Relaxed point defects in TaNbC2 (R-3m)

Each is one defect in a periodic cell, named by the atoms that it adds and removes. Nearby atoms may have rearranged, and its site needn't be the most stable one. Unless it was free, the lattice is the bulk crystal's, which may come from another functional.

Pt in place of one Ta atom (C30Nb15PtTa14), relaxed in r2SCAN:
60
Lattice="-4.743 -8.215 0 4.743 -6.3895 -5.167 7.9049 0.9128 5.167" pbc="T T T"
Ta 1.58 -11.843 -5.155
C 1.592 -13.684 -3.894
C 3.166 -10.957 -3.886
C 4.734 -8.222 -3.89
Nb 4.748 -10.104 -2.561
Nb 1.586 -10.035 -2.575
Nb 0 -7.302 -2.584
Nb 3.16 -7.301 -2.57
Nb 6.326 -7.301 -2.572
Nb 4.737 -4.576 -2.585
Nb 3.209 -12.746 -2.543
Nb 1.524 -4.535 -2.527
C 1.588 -11.871 -1.272
C 4.752 -11.873 -1.259
C -3.152 -9.131 -1.285
C -0.003 -9.129 -1.276
C 3.167 -9.129 -1.271
C 6.32 -9.133 -1.274
C -1.593 -6.392 -1.266
C 1.58 -6.386 -1.274
C 4.738 -6.389 -1.274
C 7.913 -6.384 -1.275
C -0.004 -3.639 -1.264
C 3.158 -3.65 -1.278
Ta 6.318 -10.963 -0.01
Ta 3.157 -10.941 0.021
Ta -1.58 -8.218 -0.003
Ta 1.577 -8.206 -0.002
Ta 4.756 -8.223 -0.009
Ta 7.901 -8.205 -0.004
Ta 0.004 -5.487 0.004
Ta 3.149 -5.469 0.009
Ta 6.328 -5.486 0.002
Ta 9.485 -5.474 0.003
Ta 4.748 -2.751 -0.021
Ta 1.587 -2.729 0.01
Pt 0 0 0
C 7.909 -10.053 1.264
C 4.747 -10.042 1.278
C -0.008 -7.307 1.275
C 3.167 -7.303 1.274
C 6.325 -7.306 1.274
C 9.498 -7.299 1.266
C 1.584 -4.559 1.274
C 4.738 -4.563 1.271
C 7.908 -4.563 1.276
C 11.057 -4.561 1.285
C 3.153 -1.818 1.259
C 6.317 -1.82 1.272
Nb 6.381 -9.157 2.527
Nb 4.696 -0.945 2.543
Nb 3.168 -9.116 2.585
Nb 1.579 -6.391 2.572
Nb 4.745 -6.391 2.57
Nb 6.319 -3.656 2.575
Nb 3.156 -3.588 2.561
C 3.171 -5.47 3.89
C 4.739 -2.735 3.886
C 6.313 -0.008 3.894
Ta 6.325 -1.849 5.155

Pt in place of one Nb atom (C30Nb14PtTa15), relaxed in r2SCAN:
60
Lattice="-4.743 -8.215 0 4.743 -6.3895 -5.167 7.9049 0.9128 5.167" pbc="T T T"
Ta 1.579 -11.874 -5.163
Ta 4.747 -6.39 -5.154
Ta 3.168 -9.119 -5.15
C 1.578 -13.689 -3.9
C 3.17 -10.955 -3.901
C 4.751 -8.211 -3.899
Nb 3.178 -12.787 -2.584
Nb -1.562 -10.052 -2.57
Nb 1.588 -10.053 -2.599
Nb 4.745 -10.023 -2.564
Nb 0.032 -7.302 -2.583
Nb 3.157 -7.289 -2.58
Nb 6.351 -7.315 -2.593
Nb 1.595 -4.572 -2.578
Nb 4.725 -4.546 -2.57
C 1.581 -11.866 -1.265
C 4.748 -11.861 -1.258
C -3.163 -9.116 -1.275
C -0.001 -9.12 -1.273
C 3.162 -9.121 -1.263
C 6.329 -9.126 -1.257
C -1.58 -6.388 -1.277
C 1.576 -6.393 -1.259
C 4.754 -6.388 -1.265
C 7.906 -6.389 -1.257
C 3.172 -3.643 -1.259
C 0.01 -3.654 -1.248
Ta 3.163 -10.957 -0.015
Ta 6.282 -10.926 0.045
Ta -1.57 -8.214 0.024
Ta 1.551 -8.238 -0.021
Ta 4.752 -8.203 -0.001
Ta 7.955 -8.239 -0.043
Ta 3.159 -5.473 -0.023
Ta 6.325 -5.47 -0.009
Ta 9.49 -5.475 0
Ta 0.037 -5.448 0.025
Ta 1.592 -2.788 0.007
Ta 4.739 -2.684 -0.005
C 4.744 -10.027 1.274
C 7.909 -10.038 1.26
C 0.012 -7.295 1.261
C 3.171 -7.298 1.281
C 6.327 -7.298 1.272
C 9.489 -7.302 1.261
C 1.591 -4.567 1.276
C 4.752 -4.571 1.279
C 7.896 -4.566 1.275
C 11.073 -4.56 1.26
C 3.16 -1.828 1.263
C 6.323 -1.818 1.251
Nb 3.15 -9.175 2.576
Nb 1.557 -6.384 2.587
Pt 4.75 -6.388 2.584
Nb 3.152 -3.636 2.573
Nb 6.344 -3.598 2.595
Nb 4.74 -0.9 2.581
C 3.17 -5.479 3.896
C 4.75 -2.748 3.896
C 6.341 0.006 3.895

Pt in place of one C atom (C29Nb15PtTa15), relaxed in r2SCAN:
60
Lattice="-4.743 -8.215 0 4.743 -6.3895 -5.167 7.9049 0.9128 5.167" pbc="T T T"
Ta 4.761 -6.391 -5.108
C 1.594 -13.681 -3.906
C 3.163 -10.952 -3.904
C 4.738 -8.219 -3.906
Nb 2.977 -7.409 -2.709
Nb 6.508 -7.397 -2.727
Nb 4.759 -4.354 -2.721
Nb 3.127 -12.794 -2.588
Nb -1.572 -10.029 -2.562
Nb 1.589 -10.045 -2.578
Nb 4.752 -9.999 -2.592
Nb -0.007 -7.303 -2.558
Nb 1.611 -4.579 -2.587
C 1.596 -11.857 -1.266
C 4.743 -11.864 -1.277
C -3.163 -9.115 -1.268
C 0.013 -9.123 -1.256
C 3.158 -9.134 -1.26
C 6.324 -9.133 -1.269
C -1.58 -6.389 -1.265
Pt 4.742 -6.388 -1.318
C 7.92 -6.381 -1.279
C 0.002 -3.652 -1.259
C 3.166 -3.645 -1.26
C 1.571 -6.389 -1.249
Ta 6.331 -10.965 -0.026
Ta 3.16 -10.946 -0.002
Ta -1.571 -8.199 -0.017
Ta 1.618 -8.2 0.011
Ta 7.885 -8.199 0.005
Ta -0.01 -5.484 0.024
Ta 9.505 -5.472 -0.028
Ta 4.747 -2.763 0.014
Ta 1.573 -2.732 -0.016
Ta 6.495 -5.383 0.137
Ta 4.744 -8.393 0.156
Ta 3.007 -5.386 0.159
C 7.911 -9.985 1.222
C 9.442 -7.327 1.221
C 3.222 -1.847 1.222
C 4.746 -10.097 1.315
C 0.003 -7.3 1.272
C 3.158 -7.306 1.286
C 6.325 -7.298 1.288
C 4.756 -4.558 1.285
C 11.072 -4.561 1.259
C 1.523 -4.533 1.315
C 7.961 -4.533 1.312
C 6.332 -1.822 1.278
Nb 4.729 -6.387 2.541
Nb 3.158 -9.114 2.608
Nb 1.586 -6.406 2.601
Nb 6.335 -3.653 2.598
Nb 3.178 -3.643 2.596
Nb 4.754 -0.901 2.563
C 3.172 -5.484 3.898
C 4.75 -2.734 3.887
C 6.333 0.002 3.898
Ta 4.75 -4.567 5.143
Ta 6.322 -1.824 5.152
